Relaxed structures: P-3m1 SrMg2N2(0001) on I41/a ZrGeO4(112)

4 cells of SrMg2N2(0001) on 1 of ZrGeO4(112), with [1-100] along [11-1]; the film is strained by +1.0% and −4.4% in the plane and +1.2% along its normal. The learned potential PET-MAD placed the film on the substrate, for up to three pairs of terminations. DFT then relaxed up to 6 Å on each side of the interface, with the rest of the substrate held and the rest of the film rigid, and the same atoms of each slab alone.

The interface (14 Ge, 24 Mg, 24 N, 56 O, 12 Sr and 14 Zr atoms), relaxed in r2SCAN+rVV10:
144
Lattice="6.3002 0 0 0 6.8852 0 0 0 51.84" pbc="T T F"
O 2.781 5.825 6.548
O 4.797 3.3 6.814
O 2.564 1.797 7.002
O 5.276 0.251 7.167
Ge 4.366 1.778 7.54
O 0.514 4.761 7.51
Zr 4.368 5.178 7.589
Ge 1.464 3.248 7.748
Zr 1.405 6.76 7.662
O 0.6 1.878 8.398
O 2.828 3.955 8.572
O 3.119 6.642 8.833
O 4.497 2.036 9.335
O 4.802 4.833 9.709
O 0.571 6.582 9.69
O 0.93 3.618 10.326
Zr 6.295 1.692 10.487
Ge 0.026 5.118 10.533
Ge 3.18 0.02 10.564
Zr 3.206 3.439 10.555
O 2.242 1.506 10.731
O 4.744 0.342 11.32
O 2.653 5.379 11.285
O 4.983 3.117 11.668
O 0.144 5.487 12.262
O 0.373 1.398 12.613
O 2.476 3.233 12.66
O 2.829 0.21 13.201
Zr 5.076 0 13.405
Ge 1.926 1.721 13.405
Ge 5.076 3.443 13.405
Zr 1.926 5.164 13.405
O 4.172 4.954 13.608
O 4.526 1.931 14.15
O 0.329 3.766 14.197
O 0.558 6.562 14.548
O 2.025 2.045 15.145
O 2.254 4.841 15.496
O 4.357 6.675 15.543
O 4.71 3.652 16.085
Ge 0.657 0 16.288
Zr 3.807 1.721 16.288
Zr 0.657 3.443 16.288
Ge 3.807 5.164 16.288
O 6.053 1.512 16.492
O 0.107 5.374 17.033
O 2.21 0.323 17.08
O 2.439 3.119 17.431
O 3.906 5.487 18.028
O 4.135 1.398 18.38
O 6.238 3.233 18.426
O 0.291 0.21 18.968
Zr 2.538 0 19.171
Ge 5.688 1.721 19.171
Ge 2.538 3.443 19.171
Zr 5.688 5.164 19.171
O 1.635 4.954 19.375
O 1.988 1.931 19.916
O 4.091 3.766 19.963
O 4.32 6.562 20.314
O 5.804 2.059 20.912
O 6 4.824 21.234
O 1.838 6.677 21.29
O 2.206 3.653 21.862
Ge 4.413 0.015 22.035
Ge 1.265 5.145 21.951
Zr 1.308 1.724 22.101
Zr 4.431 3.406 22.078
O 3.525 1.52 22.223
O 5.962 0.357 22.804
O 3.909 5.397 22.849
O 6.188 3.151 23.225
O 1.273 5.453 23.665
O 1.692 1.359 24.137
O 3.774 3.189 24.359
Zr 0.034 0.045 24.838
Zr 3.038 5.2 24.82
O 4.071 0.212 24.932
Ge 6.288 3.481 24.966
Ge 3.095 1.751 25.305
O 5.378 4.954 25.507
O 1.615 3.729 25.591
O 5.908 1.922 25.699
O 1.63 6.314 25.872
N 3.101 1.827 27.164
Mg 1.899 3.595 27.529
Mg 5.33 1.801 27.553
Mg 5.228 5.19 27.638
Mg 1.989 6.882 27.62
N 3.106 5.206 28.396
N 6.21 0.077 28.45
N 6.218 3.491 28.511
Sr 0.87 1.776 30.146
Sr 4.165 3.53 30.08
Sr 1.023 5.215 30.056
Sr 4.192 6.864 30.104
N 1.993 0.054 31.907
N 5.146 1.766 31.881
N 1.989 3.483 31.908
N 5.115 5.212 31.885
Mg 3.067 1.768 32.45
Mg 6.226 0.034 32.461
Mg 6.221 3.504 32.453
Mg 3.052 5.208 32.46
Mg 1.971 0.047 34.14
Mg 5.121 1.768 34.14
Mg 1.971 3.49 34.14
Mg 5.121 5.211 34.14
N 6.203 0.047 34.705
N 3.053 1.768 34.705
N 6.203 3.49 34.705
N 3.053 5.211 34.705
Sr 4.091 0.047 36.504
Sr 0.941 1.768 36.504
Sr 4.091 3.489 36.504
Sr 0.941 5.211 36.504
N 1.977 0.047 38.302
N 5.128 1.768 38.302
N 1.977 3.49 38.302
N 5.128 5.211 38.302
Mg 6.209 0.047 38.867
Mg 3.059 1.768 38.867
Mg 6.209 3.489 38.867
Mg 3.059 5.21 38.867
Mg 1.971 0.047 40.548
Mg 5.121 1.768 40.548
Mg 1.971 3.49 40.548
Mg 5.121 5.211 40.548
N 6.2 0.046 41.102
N 3.05 1.768 41.102
N 6.2 3.489 41.102
N 3.05 5.21 41.102
Sr 4.053 0.048 42.914
Sr 0.903 1.77 42.914
Sr 4.053 3.491 42.914
Sr 0.903 5.212 42.914
N 1.938 0.043 44.695
N 5.088 1.764 44.695
N 1.938 3.485 44.695
N 5.088 5.206 44.695
Mg 6.151 0.043 45.293
Mg 3.001 1.764 45.293
Mg 6.151 3.486 45.293
Mg 3.001 5.207 45.293

The strained slab of P-3m1 SrMg2N2(0001) alone (24 Mg, 24 N and 12 Sr atoms), relaxed in r2SCAN+rVV10:
60
Lattice="6.3002 0 0 0 6.8852 0 0 0 30.72" pbc="T T F"
Mg 2.046 0.052 6.578
Mg 5.196 1.773 6.578
Mg 2.045 3.495 6.578
Mg 5.196 5.217 6.578
N 6.256 0.053 7.178
N 3.106 1.774 7.178
N 6.256 3.495 7.178
N 3.106 5.216 7.178
Sr 4.136 0.055 8.954
Sr 0.987 1.775 8.954
Sr 4.138 3.497 8.951
Sr 0.986 5.218 8.954
N 1.992 0.054 10.748
N 5.142 1.776 10.749
N 1.991 3.497 10.749
N 5.142 5.218 10.748
Mg 6.221 0.055 11.316
Mg 3.071 1.776 11.315
Mg 6.221 3.497 11.315
Mg 3.071 5.218 11.315
Mg 1.974 0.055 12.996
Mg 5.124 1.776 12.996
Mg 1.974 3.497 12.996
Mg 5.124 5.219 12.996
N 6.207 0.055 13.561
N 3.057 1.776 13.561
N 6.207 3.497 13.561
N 3.057 5.218 13.561
Sr 4.094 0.055 15.36
Sr 0.944 1.776 15.36
Sr 4.094 3.497 15.36
Sr 0.944 5.218 15.36
N 1.981 0.055 17.158
N 5.131 1.776 17.158
N 1.981 3.497 17.158
N 5.131 5.219 17.158
Mg 6.213 0.054 17.723
Mg 3.062 1.776 17.723
Mg 6.213 3.497 17.723
Mg 3.062 5.218 17.723
Mg 1.974 0.055 19.404
Mg 5.124 1.776 19.404
Mg 1.974 3.497 19.404
Mg 5.124 5.219 19.404
N 6.203 0.054 19.958
N 3.053 1.776 19.958
N 6.203 3.497 19.958
N 3.053 5.218 19.958
Sr 4.056 0.056 21.77
Sr 0.906 1.777 21.77
Sr 4.056 3.499 21.77
Sr 0.906 5.22 21.77
N 1.941 0.05 23.551
N 5.091 1.772 23.551
N 1.941 3.493 23.551
N 5.091 5.214 23.551
Mg 6.155 0.051 24.149
Mg 3.005 1.772 24.149
Mg 6.155 3.493 24.149
Mg 3.005 5.215 24.149
